Relaxed structures from a DFT study of the aqueous equilibrium [Co(C5H7O2)(H2O)4]⁺ ⇌ [Co(C5H7O2)(OH)(H2O)3] + H⁺; ligand, in any protonation state: acetylacetonate

They can include metastable forms and fragments. Learned potentials proposed many of the starting structures.

A dissolved species (5 C, 1 Co, 15 H and 6 O atoms, charge +1, quartet), relaxed in B3LYP-D4 in a continuum of water:
27
pbc="F F F"
Co -0.746 0.307 -0.979
C 2.493 -2.238 0.297
C 1.362 -1.245 0.375
O 0.661 -1.114 -0.687
C 1.14 -0.55 1.582
C 0.094 0.356 1.846
C -0.041 0.94 3.229
O -0.786 0.73 0.995
H 3.058 -2.311 1.235
H 3.176 -1.947 -0.518
H 2.087 -3.23 0.039
H 1.817 -0.772 2.407
H -0.005 2.04 3.165
H -1.029 0.673 3.64
H 0.742 0.589 3.914
O -0.75 -0.221 -3.064
O -2.464 -1.004 -0.866
O -2.136 1.893 -1.381
O 0.855 1.759 -1.276
H 0.073 -0.028 -3.54
H -1.454 0.185 -3.595
H -2.823 -1.076 0.033
H -2.28 -1.917 -1.139
H -3.051 1.602 -1.52
H -2.184 2.565 -0.682
H 1.6 1.427 -1.804
H 0.587 2.586 -1.709

A dissolved species (5 C, 1 Co, 13 H and 5 O atoms, charge +1, quartet), relaxed in B3LYP-D4 in a continuum of water:
24
pbc="F F F"
Co 1.029 0.774 -0.523
C -0.619 -1.269 2.847
C -0.473 -0.761 1.438
O 0.566 -0.037 1.219
C -1.446 -1.096 0.478
C -1.458 -0.7 -0.875
C -2.58 -1.154 -1.77
O -0.566 0.036 -1.429
H -1.518 -1.883 2.982
H -0.656 -0.41 3.538
H 0.273 -1.859 3.114
H -2.271 -1.723 0.813
H -3.082 -0.27 -2.197
H -2.16 -1.726 -2.613
H -3.315 -1.772 -1.24
O 2.804 1.503 0.544
O 2.453 0.002 -1.813
O 0.694 2.769 -0.96
H 3.206 2.315 0.195
H 2.623 1.692 1.479
H 3.36 -0.106 -1.483
H 2.23 -0.823 -2.276
H -0.23 3.056 -1.054
H 1.135 3.442 -0.414

A dissolved species (5 C, 1 Co, 15 H and 6 O atoms, charge +1, quartet), relaxed in B3LYP-D4 in a continuum of water:
27
pbc="F F F"
Co 1.024 -0.063 0.658
C -0.551 1.457 -3.056
C -0.479 0.696 -1.757
O 0.666 0.676 -1.187
C -1.638 0.059 -1.27
C -1.73 -0.752 -0.12
C -3.045 -1.414 0.209
O -0.768 -0.995 0.687
H -1.556 1.447 -3.496
H -0.237 2.5 -2.884
H 0.164 1.019 -3.772
H -2.544 0.166 -1.867
H -3.367 -1.098 1.215
H -3.832 -1.174 -0.516
H -2.902 -2.507 0.244
O 0.069 1.688 1.551
O 1.437 -0.78 2.645
O 2.914 0.965 0.659
O 2.095 -1.77 -0.106
H -0.569 1.47 2.251
H 0.677 2.328 1.954
H 0.648 -1.043 3.147
H 2.039 -1.539 2.699
H 3.451 0.839 1.458
H 2.864 1.926 0.532
H 3.006 -1.58 -0.383
H 2.165 -2.523 0.503

A dissolved species (5 C, 1 Co, 15 H and 6 O atoms, charge +1, quartet), relaxed in B3LYP-D4 in a continuum of water:
27
pbc="F F F"
Co -0.778 0.658 -0.664
C -0.027 -0.995 3.25
C 0.168 -0.655 1.794
O -0.759 0.047 1.26
C 1.325 -1.117 1.134
C 1.681 -0.895 -0.213
C 2.971 -1.477 -0.733
O 0.993 -0.227 -1.06
H -0.101 -0.061 3.832
H -0.985 -1.527 3.374
H 0.787 -1.61 3.654
H 2.021 -1.707 1.729
H 3.521 -2.038 0.033
H 2.751 -2.141 -1.585
H 3.608 -0.662 -1.115
O -2.708 1.559 -0.288
O -0.791 1.373 -2.707
O -1.864 -1.093 -1.303
O 0.165 2.528 -0.154
H -2.803 2.478 -0.587
H -2.937 1.575 0.656
H -0.106 0.954 -3.252
H -1.621 1.23 -3.189
H -1.781 -1.313 -2.245
H -2.818 -1.075 -1.125
H 0.445 3.07 -0.909
H -0.357 3.12 0.411

A dissolved species (5 C, 1 Co, 15 H and 6 O atoms, charge +1, quartet), relaxed in B3LYP-D4 in a continuum of water:
27
pbc="F F F"
Co 0.363 0.401 1.232
C 1.805 -0.493 -2.734
C 0.85 -0.352 -1.576
O 1.385 -0.096 -0.442
C -0.531 -0.519 -1.801
C -1.548 -0.497 -0.824
C -2.97 -0.783 -1.238
O -1.367 -0.264 0.421
H 2.517 -1.307 -2.519
H 2.394 0.433 -2.834
H 1.292 -0.703 -3.681
H -0.838 -0.736 -2.823
H -3.607 0.072 -0.958
H -3.341 -1.658 -0.68
H -3.066 -0.972 -2.315
O -0.015 2.39 0.437
O 2.163 1.173 2.107
O 0.808 -1.455 2.259
O -0.693 0.979 3.007
H 2.515 0.646 2.842
H 0.556 2.605 -0.318
H 0.038 -2.04 2.348
H -0.507 0.436 3.79
H 2.9 1.266 1.482
H 1.478 -1.99 1.804
H -1.659 0.972 2.914
H -0.921 2.49 0.102

A dissolved species (5 C, 1 Co, 13 H and 5 O atoms, charge +1, quartet), relaxed in B3LYP-D4 in a continuum of water:
24
pbc="F F F"
Co 0.365 1.334 0.045
C 0.864 -2.61 1.61
C 0.33 -1.484 0.765
O 0.859 -0.333 0.985
C -0.677 -1.747 -0.181
C -1.275 -0.81 -1.048
C -2.343 -1.264 -2.006
O -0.979 0.436 -1.094
H 0.375 -3.568 1.392
H 1.949 -2.706 1.44
H 0.725 -2.361 2.675
H -1.028 -2.776 -0.252
H -3.269 -0.699 -1.81
H -2.55 -2.339 -1.927
H -2.032 -1.025 -3.037
O -0.88 2.767 0.874
O 1.468 2.199 -1.478
O 1.844 2.26 1.377
H -0.621 3.157 1.725
H -1.821 2.541 0.954
H 2.378 2.483 -1.29
H 1.497 1.735 -2.331
H 2.621 1.699 1.533
H 2.202 3.112 1.081

A dissolved species (5 C, 1 Co, 15 H and 6 O atoms, charge +1, quartet), relaxed in B3LYP-D4 in a continuum of water:
27
pbc="F F F"
Co 0.594 -1.129 0.205
C 0.718 2.495 -2.136
C 0.27 1.498 -1.098
O 1.031 0.482 -0.936
C -0.916 1.743 -0.377
C -1.436 0.959 0.672
C -2.685 1.418 1.382
O -0.923 -0.133 1.098
H 0.82 1.985 -3.109
H 0.024 3.339 -2.238
H 1.717 2.876 -1.866
H -1.461 2.654 -0.625
H -3.459 0.637 1.295
H -3.075 2.362 0.982
H -2.468 1.539 2.456
O -0.809 -1.839 -1.303
O 0.166 -2.86 1.4
O 2.077 -0.648 1.71
O 2.13 -2.251 -0.787
H 2.687 0.053 1.429
H -0.714 -2.853 1.812
H -1.659 -2.139 -0.942
H 2.462 -1.835 -1.598
H 0.788 -3.014 2.129
H 2.919 -2.432 -0.25
H 1.688 -0.325 2.539
H -0.487 -2.579 -1.842

A dissolved species (5 C, 1 Co, 15 H and 6 O atoms, charge +1, quartet), relaxed in B3LYP-D4 in a continuum of water:
27
pbc="F F F"
Co -0.881 0.46 -0.787
C 0.069 -2.76 1.921
C 0.191 -1.448 1.188
O -0.825 -1.103 0.491
C 1.375 -0.695 1.319
C 1.624 0.577 0.763
C 2.925 1.272 1.076
O 0.817 1.219 0.007
H -0.123 -3.565 1.193
H 0.967 -3.003 2.504
H -0.803 -2.719 2.595
H 2.156 -1.116 1.95
H 2.712 2.236 1.566
H 3.452 1.497 0.134
H 3.578 0.673 1.724
O -2.253 1.602 0.435
O -2.614 -0.363 -1.75
O -0.965 2.169 -2.093
O 0.337 -0.644 -2.219
H -1.882 2.44 0.757
H -2.535 1.128 1.234
H -3.453 0.061 -1.506
H -2.748 -1.31 -1.584
H -1.799 2.284 -2.578
H -0.27 2.203 -2.769
H 1.09 -0.139 -2.564
H -0.14 -0.957 -3.005

A dissolved species (5 C, 1 Co, 15 H and 6 O atoms, charge +1, quartet), relaxed in B3LYP-D4 in a continuum of water:
27
pbc="F F F"
Co -0.843 0.542 -0.683
C 0.017 -0.926 3.278
C 0.172 -0.671 1.8
O -0.833 -0.133 1.22
C 1.374 -1.041 1.162
C 1.66 -0.937 -0.214
C 2.975 -1.462 -0.733
O 0.876 -0.434 -1.092
H -0.188 0.028 3.791
H -0.858 -1.576 3.444
H 0.905 -1.394 3.721
H 2.141 -1.496 1.789
H 3.609 -1.872 0.063
H 2.781 -2.246 -1.484
H 3.513 -0.649 -1.248
O -2.703 1.548 -0.262
O -0.839 1.417 -2.648
O -2.059 -1.068 -1.442
O 0.298 2.281 -0.015
H -3.147 1.932 -1.035
H -2.636 2.273 0.38
H 0.013 1.352 -3.109
H -1.493 1.054 -3.267
H -2.014 -1.198 -2.403
H -3.006 -0.992 -1.239
H 0.273 3.04 -0.62
H 0.014 2.631 0.844

A dissolved species (5 C, 1 Co, 15 H and 6 O atoms, charge +1, quartet), relaxed in B3LYP-D4 in a continuum of water:
27
pbc="F F F"
Co -0.686 0.76 -0.662
C -0.079 -1.047 3.203
C 0.182 -0.639 1.775
O -0.641 0.206 1.278
C 1.292 -1.185 1.097
C 1.72 -0.869 -0.208
C 2.982 -1.5 -0.74
O 1.125 -0.061 -1.003
H -0.07 -0.149 3.843
H -1.088 -1.485 3.276
H 0.659 -1.768 3.578
H 1.906 -1.891 1.655
H 3.448 -2.182 -0.018
H 2.749 -2.051 -1.666
H 3.699 -0.706 -1.007
O -2.653 1.598 -0.418
O -0.737 1.349 -2.74
O -1.637 -1.142 -1.151
O 0.129 2.716 -0.269
H -2.676 2.564 -0.32
H -3.142 1.252 0.347
H -0.399 0.683 -3.36
H -1.613 1.592 -3.078
H -1.959 -1.212 -2.064
H -2.401 -1.365 -0.595
H 0.297 3.249 -1.064
H -0.406 3.282 0.31

A dissolved species with 12 outer waters (5 C, 1 Co, 39 H and 18 O atoms, charge +1, quartet), relaxed in B3LYP-D4 in a continuum of water:
63
pbc="F F F"
Co 0.977 -0.313 0.109
C 0.281 -2.853 3.57
C 0.782 -2.407 2.221
O 0.59 -1.172 1.931
C 1.423 -3.343 1.389
C 2.009 -3.109 0.128
C 2.678 -4.252 -0.59
O 2.026 -1.982 -0.479
H 0.815 -2.296 4.357
H -0.787 -2.599 3.666
H 0.42 -3.928 3.735
H 1.502 -4.358 1.777
H 2.674 -5.18 -0.005
H 2.16 -4.425 -1.548
H 3.716 -3.972 -0.831
O -0.282 1.452 0.509
O 1.528 0.605 -1.766
O -0.783 -1.259 -0.625
O 2.644 0.677 1.026
H -0.376 1.969 -0.326
H 0.118 2.05 1.172
H 1.591 -0.059 -2.489
H 0.865 1.29 -2.03
H -0.935 -1.295 -1.607
H -1.595 -0.895 -0.21
H 3.178 1.181 0.366
H 2.315 1.355 1.656
O 1.228 2.526 2.601
H 0.728 1.887 3.173
H 1.419 3.295 3.159
O -2.697 0.196 0.814
H -1.9 0.776 0.803
H -2.827 -0.019 1.769
O -0.423 2.464 -2.025
H -0.24 3.368 -2.323
H -1.059 2.072 -2.68
O 1.776 -1.711 -3.186
H 2.002 -1.991 -2.265
H 2.536 -1.941 -3.739
O -2.831 -0.263 3.53
H -1.928 0.079 3.734
H -3.44 0.345 3.976
O -1.016 -1.4 -3.305
H -0.052 -1.475 -3.466
H -1.277 -0.491 -3.576
O -4.761 1.496 -0.364
H -4.005 1.047 0.101
H -4.637 2.441 -0.193
O 3.726 2.155 -1.038
H 3.214 2.93 -0.711
H 3.05 1.624 -1.512
O -4.552 0.87 -3.004
H -5.19 1.417 -3.485
H -4.648 1.132 -2.051
O -0.189 0.552 3.806
H 0.115 -0.131 3.144
H 0.171 0.26 4.658
O -1.994 1.161 -3.784
H -1.982 1.516 -4.686
H -2.956 1.091 -3.532
O 2.063 4.095 0.112
H 1.272 4.158 -0.446
H 1.768 3.586 0.888

A dissolved species (5 C, 1 Co, 12 H and 5 O atoms, quartet), relaxed in B3LYP-D4 in a continuum of water:
23
pbc="F F F"
Co -0.646 1.154 0.796
C -0.531 -2.993 -0.361
C -0.094 -1.559 -0.205
O -0.936 -0.784 0.376
C 1.166 -1.168 -0.697
C 1.723 0.128 -0.646
C 3.085 0.364 -1.247
O 1.157 1.148 -0.124
H -1.469 -3.025 -0.939
H -0.752 -3.415 0.634
H 0.224 -3.613 -0.86
H 1.767 -1.942 -1.173
H 3.009 1.14 -2.026
H 3.518 -0.546 -1.683
H 3.763 0.753 -0.469
O -1.562 2.34 -0.683
O -0.173 1.934 2.486
O -2.834 0.985 1.456
H -2.427 2.708 -0.442
H -1.043 3.079 -1.041
H -0.913 2.092 3.089
H -2.966 1.175 2.399
H -3.065 0.047 1.36

A dissolved species (5 C, 1 Co, 12 H and 5 O atoms, quartet), relaxed in B3LYP-D4 in a continuum of water:
23
pbc="F F F"
Co 0.887 -0.6 1.141
C 1.304 1.457 -2.639
C 0.654 0.852 -1.421
O 1.44 0.275 -0.596
C -0.746 0.953 -1.269
C -1.51 0.443 -0.204
C -3.004 0.647 -0.207
O -1.043 -0.201 0.804
H 0.58 1.933 -3.312
H 2.049 2.204 -2.318
H 1.85 0.671 -3.187
H -1.289 1.475 -2.056
H -3.353 1.193 -1.092
H -3.296 1.198 0.702
H -3.505 -0.335 -0.163
O 2.103 0.155 2.442
O 0.035 -1.765 2.916
O 1.311 -2.561 0.502
H 2.58 0.906 2.06
H -0.916 -1.584 2.976
H 2.119 -2.691 -0.021
H 0.408 -1.398 3.733
H 1.34 -3.227 1.208

A dissolved species (5 C, 1 Co, 12 H and 5 O atoms, quartet), relaxed in B3LYP-D4 in a continuum of water:
23
pbc="F F F"
Co 0.935 -0.593 1.174
C 1.347 1.523 -2.575
C 0.696 0.887 -1.372
O 1.486 0.313 -0.547
C -0.706 0.959 -1.231
C -1.471 0.417 -0.182
C -2.968 0.588 -0.198
O -1 -0.234 0.819
H 2.076 2.277 -2.236
H 1.91 0.755 -3.13
H 0.62 1.996 -3.247
H -1.252 1.483 -2.016
H -3.281 1.119 0.716
H -3.448 -0.404 -0.175
H -3.32 1.142 -1.078
O 2.091 0.192 2.512
O 0.09 -1.816 2.908
O 1.508 -2.517 0.537
H 2.575 0.941 2.137
H -0.864 -1.644 2.963
H 0.989 -3.252 0.902
H 0.45 -1.473 3.742
H 1.537 -2.659 -0.423

A dissolved species with 12 outer waters (5 C, 1 Co, 36 H and 17 O atoms, quartet), relaxed in B3LYP-D4 in a continuum of water:
59
pbc="F F F"
Co 0.807 0.333 -0.635
C 1.938 -3.842 -0.551
C 2.017 -2.36 -0.811
O 1.001 -1.667 -0.431
C 3.172 -1.845 -1.427
C 3.44 -0.495 -1.731
C 4.734 -0.13 -2.408
O 2.649 0.476 -1.474
H 0.975 -4.232 -0.914
H 1.97 -4.019 0.537
H 2.762 -4.39 -1.024
H 3.94 -2.568 -1.7
H 4.511 0.366 -3.367
H 5.375 -1.002 -2.591
H 5.276 0.6 -1.785
O -0.092 1.056 -2.383
O 1.124 1.6 0.847
O -1.246 0.149 0.108
H -0.965 1.49 -2.217
H 0.514 1.755 -2.731
H 0.359 1.684 1.436
H -1.366 0.185 1.087
H -1.79 -0.602 -0.249
O 1.995 2.824 -2.824
H 1.752 3.332 -2.015
H 2.493 2.06 -2.46
O 0.5 -1.212 3.52
H 0.199 -1.888 2.862
H 1.313 -0.812 3.128
O -3.884 -0.877 3.188
H -4.589 -0.3 2.858
H -3.054 -0.345 3.105
O -0.445 -2.932 1.602
H -0.069 -2.493 0.807
H -1.423 -2.886 1.514
O -3.25 -2.858 1.452
H -3.732 -3.671 1.663
H -3.561 -2.174 2.102
O -2.826 -1.714 -1.011
H -3.148 -2.168 -0.2
H -3.537 -1.093 -1.29
O -1.493 4.558 -0.757
H -0.535 4.373 -0.586
H -1.832 4.928 0.072
O -1.503 0.41 2.82
H -1.38 1.311 3.153
H -0.734 -0.126 3.17
O -2.438 2.063 -1.4
H -2.085 1.486 -0.681
H -2.194 2.987 -1.145
O 2.68 0.026 2.324
H 3.217 0.556 2.931
H 2.155 0.687 1.781
O 1.145 3.909 -0.407
H 1.703 4.544 0.067
H 1.179 3.048 0.125
O -4.525 0.321 -1.921
H -5.302 0.52 -1.377
H -3.899 1.063 -1.753

A dissolved species with 12 outer waters (5 C, 1 Co, 38 H and 18 O atoms, quartet), relaxed in B3LYP-D4 in a continuum of water:
62
pbc="F F F"
Co 0.082 0.565 0.038
C -1.999 -3.094 1.23
C -0.971 -1.992 1.228
O -1.243 -0.962 0.517
C 0.182 -2.138 2.023
C 1.143 -1.14 2.279
C 2.229 -1.404 3.29
O 1.152 0.012 1.729
H -2.888 -2.75 1.784
H -1.624 -4.011 1.704
H -2.32 -3.31 0.2
H 0.29 -3.077 2.564
H 2.122 -0.693 4.126
H 2.198 -2.427 3.684
H 3.211 -1.214 2.828
O -1.21 0.986 -1.687
O 1.328 2.083 -0.48
O 1.308 -0.855 -1.095
O -1.182 1.942 1.224
H -0.697 1.596 -2.274
H -2.018 1.472 -1.402
H 2.251 1.816 -0.358
H 1.364 -0.615 -2.049
H 2.242 -0.843 -0.754
H -2.006 2.163 0.734
H -0.673 2.779 1.34
O -3.377 2.038 -0.411
H -4.108 2.617 -0.671
H -3.745 1.115 -0.311
O 4.503 1.619 0.93
H 3.811 1.876 1.595
H 4.511 2.34 0.283
O -3.891 -0.557 -0.124
H -2.946 -0.745 0.097
H -4.029 -0.988 -0.999
O 2.525 2.125 2.746
H 2.022 1.325 2.447
H 1.997 2.87 2.388
O -0.033 -3.185 -1.67
H 0.541 -3.709 -2.248
H 0.537 -2.444 -1.352
O 0.699 2.402 -3.024
H 1.052 2.335 -2.084
H 0.974 1.563 -3.445
O 0.782 3.827 1.321
H 1.057 3.231 0.535
H 0.801 4.741 1.004
O -1.454 -1.312 -3.177
H -1.023 -2.027 -2.652
H -1.423 -0.515 -2.593
O -4.109 -1.809 -2.608
H -4.663 -1.342 -3.252
H -3.179 -1.655 -2.911
O 1.111 -0.295 -3.81
H 1.648 -0.772 -4.46
H 0.219 -0.708 -3.839
O 3.817 -0.815 -0.112
H 4.495 -1.033 -0.769
H 4.07 0.078 0.236
O -1.721 0.6 3.599
H -2.212 1.227 4.148
H -1.533 1.093 2.768
